Relaxed crystal structures

SrCe5Ni3 (P4/mmm), relaxed in r2SCAN:
{"group": "P4/mmm", "cell": {"a": 3.59, "c": 17.587}, "sites": [["Sr", "1a", 0, 0, 0], ["Ce", "1b", 0, 0, 0.5], ["Ce", "2g", 0, 0, 0.1987], ["Ce", "2h", 0.5, 0.5, 0.3303], ["Ni", "1d", 0.5, 0.5, 0.5], ["Ni", "2h", 0.5, 0.5, 0.1377]]}

CeNi (Fd-3m), no spin, relaxed in r2SCAN:
{"group": "Fd-3m", "origin": 2, "cell": {"a": 12.222}, "sites": [["Ce", "48f", 0.3444, 0.125, 0.125], ["Ni", "32e", 0.303, 0.303, 0.303], ["Ni", "16d", 0.5, 0.5, 0.5]]}

CeNi (Fd-3m), no spin, relaxed in r2SCAN:
{"group": "Fd-3m", "origin": 2, "cell": {"a": 6.428}, "sites": [["Ce", "8a", 0.125, 0.125, 0.125], ["Ni", "8b", 0.375, 0.375, 0.375]]}

SrCe5Ni3 (P21/m), relaxed in r2SCAN:
{"group": "P2_1/m", "cell": {"a": 4.464, "b": 4.503, "c": 22.033, "beta": 91.67}, "sites": [["Sr", "2e", 0.2366, 0.25, 0.4286], ["Ce", "2e", 0.3224, 0.25, 0.693], ["Ce", "2e", 0.4812, 0.25, 0.889], ["Ce", "2e", 0.5267, 0.25, 0.1843], ["Ce", "2e", 0.9916, 0.25, 0.2611], ["Ce", "2e", 0.9927, 0.25, 0.9632], ["Ni", "2e", 0.0139, 0.25, 0.1109], ["Ni", "2e", 0.5044, 0.25, 0.0372], ["Ni", "2e", 0.9688, 0.25, 0.8157]]}

SrCe5Ni3 (R-3m), relaxed in r2SCAN:
{"group": "R-3m", "cell": {"a": 4.431, "c": 154.89}, "sites": [["Sr", "6c", 0, 0, 0.0344], ["Sr", "6c", 0, 0, 0.3446], ["Ce", "6c", 0, 0, 0.0607], ["Ce", "6c", 0, 0, 0.0852], ["Ce", "6c", 0, 0, 0.134], ["Ce", "6c", 0, 0, 0.1829], ["Ce", "6c", 0, 0, 0.2076], ["Ce", "6c", 0, 0, 0.232], ["Ce", "6c", 0, 0, 0.2564], ["Ce", "6c", 0, 0, 0.3859], ["Ce", "6c", 0, 0, 0.4428], ["Ce", "6c", 0, 0, 0.491], ["Ni", "6c", 0, 0, 0.1148], ["Ni", "6c", 0, 0, 0.1641], ["Ni", "6c", 0, 0, 0.2838], ["Ni", "6c", 0, 0, 0.4055], ["Ni", "6c", 0, 0, 0.4235], ["Ni", "6c", 0, 0, 0.4727]]}
